Relaxed structures: amorphous Al82La13Hf5 oxide

A learned potential made each cell by melting and quenching, and DFT then relaxed it at 0 K.

A cell of the glass, with its volume free (Al33Hf2La5O61), relaxed in r2SCAN+rVV10:
101
Lattice="10.3979 0 0 0 10.3979 0 0 0 10.3979" pbc="T T T"
Al 0.616 3.591 0.162
Hf 7.461 3.998 0.312
O 10.361 1.939 0.428
Al 1.528 6.725 0.383
O 5.064 7.804 0.477
La 3.943 3.992 0.641
O 10.171 9.786 0.786
O 4.241 0.507 0.918
Al 6.068 0.727 0.854
O 7.566 5.915 0.906
Al 6.871 7.539 0.993
O 2.212 8.367 1.023
O 6.688 2.327 1.293
O 8.469 8.205 1.622
Al 3.839 8.181 1.704
O 1.001 3.425 1.948
Al 1.034 9.29 2.039
O 0.982 6.329 2.097
O 6.766 10.014 2.062
O 1.673 0.546 2.177
Al 0.271 1.713 2.178
O 8.46 3.808 2.194
Al 3.41 0.865 2.534
O 3.587 2.636 2.635
O 3.708 6.723 2.698
Al 8.557 9.714 2.696
O 9.033 1.118 2.771
O 5.515 4.55 2.757
La 9.08 5.92 2.801
O 6.241 7.4 2.778
O 4.294 9.428 2.869
Al 7.695 2.385 3.003
O 10.169 9.141 3.337
Al 5.237 6.115 3.398
Al 6.025 9.06 3.423
Al 2.023 6.626 3.502
Al 4.928 3.165 3.634
Al 1.43 3.788 3.6
O 2.066 8.47 3.579
O 6.053 1.805 3.693
O 2.647 4.977 4.034
O 7.634 9.133 4.232
O 1.028 2.194 4.268
O 3.3 0.702 4.363
O 10.346 4.412 4.393
Al 3.296 9.334 4.529
O 8.127 2.848 4.778
Al 0.597 8.663 4.833
O 0.828 6.877 4.937
O 4.961 8.958 5.14
O 5.432 6.126 5.188
Al 9.849 2.758 5.282
O 8.686 6.331 5.322
O 4.775 3.574 5.35
Al 8.25 8.063 5.534
Al 1.847 1.126 5.595
O 1.875 9.63 5.746
La 5.554 0.945 5.776
Hf 3.488 5.118 5.933
Al 0.034 5.498 5.916
O 9.69 8.952 6.093
O 0.033 1.216 6.195
O 3.375 7.123 6.304
Al 5.153 7.562 6.296
O 1.619 4.615 6.379
La 7.138 4.361 6.469
O 3.09 1.663 6.739
O 9.497 3.876 6.743
O 6.927 8.087 6.656
O 7.6 0.574 6.932
Al 9.316 0.11 7.162
O 5.679 2.334 7.582
O 0.394 6.062 7.788
Al 3.943 2.666 7.877
O 3.537 4.407 7.897
La 1.569 8.538 7.955
O 5.319 7.048 8.092
Al 1.736 4.744 8.224
O 8.033 5.991 8.168
Al 7.038 7.403 8.274
Al 7.152 1.51 8.409
Al 9.577 3.089 8.369
O 9.365 1.342 8.555
O 7.77 3.186 8.7
O 0.913 3.25 8.735
O 3.923 9.433 8.727
O 9.749 9.395 8.69
Al 9.54 5.969 9.032
O 1.688 0.131 9.327
Al 4.287 7.812 9.273
O 2.713 7.032 9.355
O 3.617 2.175 9.504
O 6.585 0.5 9.649
Al 3.377 0.438 9.694
Al 0.041 0.515 9.758
O 7.515 8.15 9.752
O 9.501 4.434 9.942
O 5.697 4.494 10.022
O 10.282 7.163 10.111
O 1.759 4.981 10.215
Al 9.174 8.58 10.318

A cell of the glass, with its volume free (Al33Hf2La5O61), relaxed in r2SCAN+rVV10:
101
Lattice="10.8232 0 0 0 10.8232 0 0 0 10.8232" pbc="T T T"
O 9.551 0.306 0.007
O 1.859 4.958 0.046
La 2.474 0.215 0.212
O 4.304 3.423 0.304
Al 3.599 5.075 0.373
O 7.439 5.205 0.545
O 1.391 8.838 0.488
O 5.042 9.669 0.549
O 10.291 4.681 0.693
O 0.903 2.16 0.832
Al 8.714 4.088 1.117
Al 5.826 0.293 1.249
Al 1.057 3.884 1.24
O 4.727 6.093 1.248
Al 10.449 1.042 1.364
O 9.44 9.177 1.617
O 4.363 1.156 1.651
Al 6.184 5.238 1.723
Al 0.412 8.987 2
Al 4.198 2.864 2.05
O 0.792 10.735 2.136
O 2.793 4.058 2.164
O 5.784 3.678 2.385
La 5.229 8.14 2.523
O 6.937 10.686 2.545
O 9.469 1.515 2.717
O 8.453 3.917 2.815
O 0.493 4.098 2.947
Al 8.356 9.613 2.954
O 0.725 7.97 3.331
O 6.278 5.926 3.387
O 7.453 8.213 3.486
Al 9.81 4.442 3.786
Al 2.095 4.476 3.795
La 7.332 2.001 3.869
O 4.237 2.827 3.899
O 9.379 6.146 3.95
Al 5.193 4.389 4.035
O 4.191 8.943 4.138
Al 7.696 6.665 4.256
O 9.44 10.059 4.255
La 0.309 1.049 4.386
O 2.557 0.529 4.522
O 3.65 5.267 4.504
Al 0.044 6.988 4.557
O 1.049 5.565 4.946
O 1.876 3.111 4.998
O 6.464 3.834 5.092
Al 3.855 10.303 5.081
Al 3.37 1.993 5.164
O 9.956 3.655 5.375
O 4.937 0.885 5.514
Al 9.774 9.439 5.84
O 8.448 1.478 5.873
O 7.429 6.392 5.965
O 10.223 7.764 6.001
Al 0.809 4.105 6.099
Al 3.409 5.601 6.23
Al 6.7 4.849 6.486
O 0.243 10.479 6.461
O 3.674 10.021 6.841
Al 9.229 2.75 6.94
O 5.002 5.189 6.92
O 8.378 9.589 6.875
O 3.17 1.905 6.962
O 3.516 7.115 7.053
Al 7.845 0.393 7.162
O 2.085 4.833 7.173
Al 4.537 0.728 7.34
O 0.254 2.867 7.364
O 7.957 3.932 7.365
O 6.215 0.14 7.79
Al 3.416 8.633 7.803
La 8.592 7.379 7.92
Al 1.781 2.199 8.06
Al 0.714 10.214 8.12
O 8.673 1.447 8.345
Al 4.909 6.456 8.3
O 6.625 6.12 8.659
O 1.968 8.996 8.676
O 4.9 8.308 8.759
O 1.336 0.774 8.949
O 5.844 3.255 8.893
Al 2.187 5.076 8.997
O 2.661 3.263 9.122
O 9.214 5.359 9.058
O 0.933 6.415 9.129
O 10.369 9.277 9.051
O 4.245 0.882 9.234
Hf 7.406 4.375 9.339
Al 4.343 2.7 9.522
O 3.8 5.718 9.474
Hf 5.963 9.87 9.533
Al 0.814 8.099 9.78
O 7.718 9.033 9.797
Al 8.336 1.323 10.069
Al 10.403 5.847 10.215
O 6.771 0.69 10.632
O 10.024 7.508 10.599
Al 9.313 9.24 10.606
O 8.357 2.943 10.672

A cell of the glass, with its volume free (Al33Hf2La5O61), relaxed in r2SCAN+rVV10:
101
Lattice="10.6226 0 0 0 10.6226 0 0 0 10.6226" pbc="T T T"
O 4.789 0.819 0.047
Al 2.02 6.049 0.036
O 8.179 7.898 0.016
O 6.827 3.173 0.185
O 9.695 5.95 0.157
O 5.477 8.979 0.24
O 2.199 10.193 0.165
Al 7.78 6.184 0.284
O 10.199 9.244 0.312
O 5.944 6.216 0.427
La 4.574 3.627 0.626
Al 9.381 1.782 0.802
O 8.243 0.475 0.864
O 3.489 7.588 1.209
Al 0.762 10.115 1.199
O 0.347 1.207 1.39
O 2.968 1.741 1.506
Al 7.487 3.617 1.745
O 1.506 5.881 1.691
O 7.835 5.338 1.887
La 4.216 10.111 1.942
O 8.987 2.817 2.146
O 4.018 4.927 2.415
Al 1.562 1.989 2.515
O 1.66 9.506 2.577
La 5.601 6.638 2.672
O 6.178 3.286 2.815
Hf 2.101 7.426 2.846
La 10.094 5.122 3.013
O 1.35 3.605 3.072
O 10.573 7.405 3.12
Al 2.873 4.375 3.636
O 4.169 8.352 3.611
O 9.819 9.97 3.795
O 1.423 1.057 4.028
O 7.72 7.681 3.95
Al 9.368 8.269 4.068
Al 0.961 9.887 4.269
O 4.798 0.3 4.369
La 8.453 1.307 4.371
Al 6.596 3.954 4.381
O 2.411 5.948 4.357
O 3.57 3.079 4.547
O 8.314 3.724 4.539
O 6.13 5.579 4.802
O 1.792 8.383 4.812
Al 4.561 9.303 5.045
Al 4.594 1.87 5.164
O 6.277 2.502 5.377
O 9.907 5.471 5.373
Al 6.976 7.05 5.422
Al 0.926 1.605 5.646
O 10.088 2.473 5.775
Al 2.276 7.001 5.805
O 9.683 8.174 5.834
O 5.792 8.297 5.865
O 0.696 10.474 6.026
Al 9.206 4.01 6.134
O 8.305 0.043 6.422
O 3.601 9.521 6.503
O 7.885 6.457 6.808
Al 9.817 6.613 6.776
O 3.702 6.871 6.845
O 2.01 1.694 6.989
O 4.553 2.056 6.964
O 1.071 6.552 6.987
Al 6.147 2.867 7.158
O 7.762 3.78 7.291
Hf 9.893 9.484 7.337
Al 2.347 10.525 7.282
O 2.813 4.403 7.474
Al 4.831 8.258 7.456
Al 3.179 2.693 7.843
O 10.115 4.677 7.76
Al 7.31 0.129 7.883
Al 1.25 5.071 7.889
O 5.484 4.372 7.956
Al 4.147 5.605 8.047
Al 6.927 5.554 7.984
O 5.893 9.749 8.111
O 1.138 9.606 8.245
O 9.752 7.679 8.34
O 6.901 1.774 8.399
O 5.638 6.823 8.397
O 3.342 0.273 8.735
O 8.616 10.129 8.895
O 3.816 8.459 9.095
Al 7.714 3.146 9.272
O 7.898 5.063 9.41
Al 2.149 8.937 9.508
Al 4.881 10.079 9.513
O 3.057 2.743 9.585
Al 9.922 4.635 9.601
O 1.097 4.868 9.639
O 3.608 5.827 9.803
O 9.388 2.913 9.97
O 1.269 7.533 10.064
Al 10.05 7.595 10.131
Al 3.053 1.154 10.324
Al 4.711 7.346 10.353
Al 8.454 9.633 10.607

A cell of the glass, with its volume free (Al32Hf2La6O61), relaxed in r2SCAN+rVV10:
101
Lattice="10.6696 0 0 0 10.6696 0 0 0 10.6696" pbc="T T T"
O 4.677 2.616 0.015
La 10.478 2.649 0.103
La 6.32 8.884 0.096
O 6.726 4.407 0.159
Al 2.273 4.749 0.33
O 3.983 8.116 0.431
O 9.895 6.536 0.603
Al 8.289 5.57 0.765
Al 3.664 1.341 0.907
O 1.909 6.411 0.913
O 7.118 6.871 0.996
Al 5.335 3.897 1.126
O 4.754 10.61 1.068
O 10.183 0.339 1.238
Al 8.403 0.463 1.163
O 8.304 2.201 1.298
O 1.335 3.772 1.439
O 3.991 5.084 1.473
Al 3.497 6.821 1.478
Al 0.442 6.886 1.801
O 0.423 8.622 1.815
O 7.728 9.913 2.177
Al 4.131 9.45 2.3
O 8.432 4.933 2.409
O 2.587 10.559 2.379
O 3.635 2.242 2.454
Al 7.923 3.25 2.618
O 6.13 3.48 2.714
Al 6.808 6.999 2.697
O 5.559 8.282 2.757
O 3.21 7.832 2.942
Hf 0.579 10.333 2.898
O 0.608 1.645 3.541
O 0.65 6.329 3.475
Al 3.441 0.925 3.603
La 2.064 3.658 3.579
O 8.213 7.469 3.589
O 5.685 6.035 3.707
Al 8.222 9.218 3.673
O 4.642 10.355 3.875
O 8.767 2.924 4.081
Al 5.677 4.331 4.2
Al 4.567 7.388 4.151
O 9.721 9.93 4.275
Al 1.728 7.437 4.395
O 1.609 9.258 4.482
Al 10.175 2.228 4.786
La 9.14 5.485 4.782
O 3.167 6.477 4.892
O 2.89 1.666 5.045
O 4.139 4.016 4.957
O 7.388 9.815 5.131
Al 5.646 9.948 5.275
O 0.325 3.722 5.419
O 6.885 4.333 5.463
O 4.979 8.305 5.687
Al 3.532 5.234 6.032
Al 9.009 10.212 6.046
O 9.869 1.182 6.133
O 1.072 7.461 6.092
Al 1.204 9.299 6.198
O 5.158 0.479 6.437
O 8.737 7.177 6.351
Al 3.511 1.05 6.522
O 4.941 5.806 6.902
Al 6.213 4.584 7.033
O 10.3 9.26 6.997
O 2.263 10.496 6.998
Al 0.644 4.067 7.158
O 2.251 4.905 7.153
Al 10.366 7.334 7.278
Al 4.926 7.563 7.363
O 8.191 0.145 7.514
O 10.239 5.406 7.519
Al 7.819 6.979 7.836
Al 9.481 1.437 7.899
O 3.393 2.027 8.032
O 0.457 2.559 8.063
O 7.421 5.275 8.063
O 5.752 3.375 8.249
O 6.397 7.87 8.217
O 3.442 7.43 8.364
La 6.36 0.831 8.518
Al 2.258 5.992 8.638
O 8.312 2.489 8.742
Hf 1.725 0.841 8.788
O 0.859 7.161 8.807
O 9.122 7.344 8.923
O 4.743 9.813 9.044
Al 4.171 3.269 9.078
O 10.437 0.578 9.184
Al 7.559 3.979 9.297
Al 10.251 5.891 9.454
Al 3.408 8.814 9.539
O 3.441 4.803 9.563
O 1.906 9.681 9.649
O 1.041 4.821 9.66
O 9.053 4.638 10.076
La 10.328 9.093 10.181
O 7.855 10.504 10.282
O 2.233 1.628 10.532

A cell of the glass, with its volume free (Al33Hf2La5O61), relaxed in r2SCAN+rVV10:
101
Lattice="10.5288 0 0 0 10.5288 0 0 0 10.5288" pbc="T T T"
O 10.069 7.102 0.026
Al 10.348 5.367 0.081
O 1.946 3.235 0.15
O 7.593 8.2 0.288
Al 5.336 1.613 0.406
Al 1.259 7.735 0.411
Al 5.968 7.76 0.816
O 7.752 2.668 0.881
O 4.65 3.145 0.861
O 1.479 5.929 0.915
O 1.302 0.509 1.011
Al 9.224 8.331 0.994
O 9.252 10.223 1.123
Al 3.004 0.057 1.213
Al 0.576 2.646 1.241
O 5.602 6.108 1.373
O 10.302 4.312 1.57
O 0.446 8.528 1.911
O 3.287 9.02 1.864
O 6.025 0.882 1.964
La 7.808 4.698 2.011
Hf 8.075 1.215 2.164
Al 3.575 3.011 2.318
Al 0.254 10.308 2.261
O 3.504 1.171 2.446
O 3.374 4.848 2.431
Al 1.492 4.938 2.386
O 10.179 1.618 2.508
O 5.97 8.507 2.476
O 8.709 7.643 2.59
O 1.715 3.079 2.72
Al 4.83 5.743 2.96
Al 4.319 8.676 3.205
Al 4.992 1.064 3.535
O 7.937 2.684 3.504
Al 7.448 8.515 3.467
O 1.108 6.069 3.618
Al 10.127 6.985 3.582
O 4.611 2.837 3.748
O 7.845 10.215 3.78
Al 0.979 1.955 3.944
O 6.161 4.928 3.878
O 4.133 7.07 3.882
O 0.844 0.129 3.954
O 9.023 5.577 4.003
O 4.605 9.997 4.415
O 10.395 2.915 4.938
Al 5.897 3.343 4.875
O 10.448 8.062 4.875
O 6.115 1.49 4.984
O 7.31 7.69 4.998
Al 8.699 2.695 5.074
Al 0.814 9.463 5.236
Al 7.284 0.258 5.393
O 2.182 2.278 5.351
Hf 7.832 5.725 5.541
La 2.389 6.647 5.544
O 2.463 8.995 5.519
O 7.485 3.725 5.835
O 8.666 1.175 6.029
Al 3.923 9.755 6.14
Al 0.986 3.251 6.344
O 0.96 4.978 6.317
O 5.973 6.138 6.281
O 4.766 3.665 6.352
Al 3.474 2.462 6.561
Al 6.359 7.935 6.555
O 6.829 9.703 6.631
O 0.363 10.019 6.862
O 4.681 8.383 6.989
O 3.873 0.804 7.105
Al 9.885 0.852 7.297
O 8.912 5.627 7.347
Al 5.207 5.075 7.401
O 0.899 7.294 7.538
O 10.392 2.543 7.564
Al 0.146 5.738 7.651
O 2.39 3.171 7.763
O 3.913 6.047 8.087
O 7.288 7.526 8.054
Al 1.075 8.894 8.145
O 2.808 9.301 8.239
O 6.429 4.752 8.62
Al 3.074 0.439 8.72
Al 7.739 5.982 8.743
Al 3.876 7.842 8.695
O 9.154 0.393 8.815
O 1.445 1.022 8.928
La 7.045 9.686 9.024
Al 1.101 2.864 9.078
La 8.091 2.876 9.135
O 0.478 4.724 9.075
O 6.369 1.382 9.535
O 0.556 9.197 9.791
O 2.658 7.389 9.922
O 5.171 8.266 9.862
Al 0.079 0.392 10.045
O 8.522 5.142 10.133
O 3.921 0.574 10.286
O 10.222 2.204 10.268
La 3.414 5.091 10.299

A cell of the glass, with its volume free (Al33Hf2La5O61), relaxed in r2SCAN+rVV10:
101
Lattice="10.5979 0 0 0 10.5979 0 0 0 10.5979" pbc="T T T"
Al 6.361 4.398 0.027
Al 8.927 0.537 0.063
O 8.206 4.615 0.086
Al 3.503 3.243 0.228
Al 0.314 2.698 0.495
O 7.343 0.742 0.746
Al 8.384 8.202 0.658
O 9.463 9.582 0.727
Al 3.267 0.378 0.763
O 0.065 4.4 1.044
O 5.003 3.688 1.057
O 9.565 6.98 1.079
O 4.75 7.998 1.111
O 9.886 1.521 1.191
O 1.993 2.904 1.171
O 6.292 5.766 1.343
O 4.904 0.349 1.419
Al 9.18 5.323 1.414
La 0.957 8.465 1.526
O 1.978 0.269 1.931
Al 5.998 7.399 2.085
O 7.418 8.427 2.113
Al 1.501 4.521 2.191
Al 5.115 4.913 2.419
O 3.292 5.093 2.404
La 8.379 0.027 2.942
O 0.985 6.122 2.877
Al 1.835 1.675 3.015
O 8.664 5.149 3.033
Al 4.895 0.697 3.115
O 2.719 8.077 3.239
O 3.56 1.782 3.529
O 1.269 3.367 3.513
Al 2.646 6.357 3.491
O 5.416 6.651 3.6
O 10.383 9.102 3.588
O 5.949 3.956 3.672
O 6.468 0.999 3.832
O 0.361 1.146 4.086
Al 7.619 4.279 4.116
O 4.849 9.839 4.179
La 9.58 6.949 4.38
Al 3.409 8.943 4.56
O 8.675 2.958 4.703
Al 0.565 10.147 4.788
O 2.906 5.465 4.988
O 7.66 8.342 4.975
O 2.32 10.209 5.146
Hf 0.295 2.989 5.26
La 4.198 3.498 5.284
Al 6.004 0.091 5.403
O 7.509 5.521 5.4
Hf 6.061 7.28 5.503
O 10.576 4.89 5.845
O 1.405 7.57 5.784
O 4.042 7.822 5.776
O 7.625 0.529 6.065
O 2.011 2.251 6.093
O 4.761 1.167 6.198
Al 8.162 2.161 6.191
Al 2.82 6.656 6.237
Al 2.998 0.804 6.322
O 10.416 9.857 6.35
O 5.877 9.325 6.65
O 5.176 5.332 6.658
O 9.817 2.153 6.853
O 6.839 3.094 6.932
O 9.655 7.328 6.932
Al 0.491 8.368 6.996
Al 6.956 5.037 7.052
Al 9.971 5.661 7.269
O 6.884 6.958 7.416
La 8.188 9.255 7.441
O 3.188 10.275 7.7
O 4.264 3.198 7.753
O 8.536 4.847 7.927
O 2.856 6.039 7.859
Al 4.852 9.748 8.018
Al 5.67 2.208 8.066
Al 4.22 4.871 8.255
Al 10.289 1.501 8.399
O 1.025 8.577 8.593
O 5.73 0.486 8.809
O 8.972 0.471 8.917
O 0.202 5.479 8.863
Al 1.919 10.007 8.906
Al 6.218 7.148 9.029
O 4.758 8.205 8.956
O 1.131 0.9 9.104
O 5.68 5.447 9.27
Al 1.885 5.821 9.346
Al 9.384 4.435 9.404
O 10.206 2.917 9.478
O 6.302 2.783 9.69
O 3.019 4.493 9.72
O 7.521 8.022 9.762
O 3.86 1.635 10.276
Al 3.706 8.022 10.413
O 2.833 9.585 10.374
Al 5.806 1.209 10.573
O 2.285 6.994 10.562
